Relaxed crystal structures

NiSiTe (P213), relaxed in r2SCAN+rVV10:
{"group": "P2_13", "cell": {"a": 5.93}, "sites": [["Ni", "4a", 0.9829, 0.9829, 0.9829], ["Si", "4a", 0.3775, 0.3775, 0.3775], ["Te", "4a", 0.6308, 0.6308, 0.6308]]}

CoSiTe (Pbca), relaxed in r2SCAN+rVV10:
{"group": "Pbca", "cell": {"a": 6.036, "b": 6.057, "c": 10.942}, "sites": [["Co", "8c", 0.0054, 0.1123, 0.1069], ["Si", "8c", 0.1612, 0.724, 0.5675], ["Te", "8c", 0.1157, -0.0041, 0.3256]]}

IrSiTe (Pbca), relaxed in r2SCAN+rVV10:
{"group": "Pbca", "cell": {"a": 6.277, "b": 6.266, "c": 11.597}, "sites": [["Ir", "8c", 0.0114, 0.118, 0.1064], ["Si", "8c", 0.1518, 0.7298, 0.5684], ["Te", "8c", 0.1129, 0.0096, 0.3257]]}

RuSiTe (P21/c), relaxed in r2SCAN+rVV10:
{"group": "P2_1/c", "cell": {"a": 6.305, "b": 6.466, "c": 5.934, "beta": 109.69}, "sites": [["Ru", "4e", 0.2867, -0.0005, 0.3029], ["Si", "4e", 0.3753, 0.3165, 0.1661], ["Te", "4e", 0.1432, 0.6044, 0.3305]]}

Ir2SiTe3 (P21), relaxed in r2SCAN+rVV10:
{"group": "P2_1", "cell": {"a": 6.281, "b": 6.263, "c": 6.303, "beta": 89.76}, "sites": [["Ir", "2a", 0.9794, 0.99, 0.7531], ["Ir", "2a", 0.5004, 0.0118, 0.2254], ["Si", "2a", 0.3811, 0.3726, 0.1219], ["Te", "2a", 0.1288, 0.6189, 0.6292], ["Te", "2a", 0.6172, 0.6179, 0.367], ["Te", "2a", 0.8643, 0.3678, 0.8853]]}

Ir2Si3Te3 (R-3), relaxed in r2SCAN+rVV10:
{"group": "R-3", "cell": {"a": 12.443, "c": 15.394}, "sites": [["Ir", "6c", 0, 0, 0.2371], ["Ir", "18f", 0.1737, 0.3355, 0.0921], ["Si", "18f", 0.8358, 0.0019, 0.1606], ["Si", "18f", 0.9432, 0.2147, 0.5553], ["Te", "18f", 0.9279, 0.2108, 0.0697], ["Te", "18f", 0.8388, 0.0257, 0.6659]]}

RhSiTe (Pbca), relaxed in r2SCAN+rVV10:
{"group": "Pbca", "cell": {"a": 6.267, "b": 6.281, "c": 11.501}, "sites": [["Rh", "8c", 0.0102, 0.1165, 0.1065], ["Si", "8c", 0.1523, 0.7293, 0.5687], ["Te", "8c", 0.1133, 0.0061, 0.3268]]}

RhSiTe (P21/c), relaxed in r2SCAN+rVV10:
{"group": "P2_1/c", "cell": {"a": 6.358, "b": 6.27, "c": 6.336, "beta": 114.97}, "sites": [["Rh", "4e", 0.2885, 0.0145, 0.2908], ["Si", "4e", 0.3574, 0.3524, 0.1661], ["Te", "4e", 0.1605, 0.6196, 0.3528]]}

RhSiTe (P-3m1), relaxed in r2SCAN+rVV10:
{"group": "P-3m1", "cell": {"a": 3.544, "c": 11.329}, "sites": [["Si", "2c", 0, 0, 0.1041], ["Rh", "2d", "1/3", "2/3", 0.2049], ["Te", "2d", "1/3", "2/3", 0.6344]]}
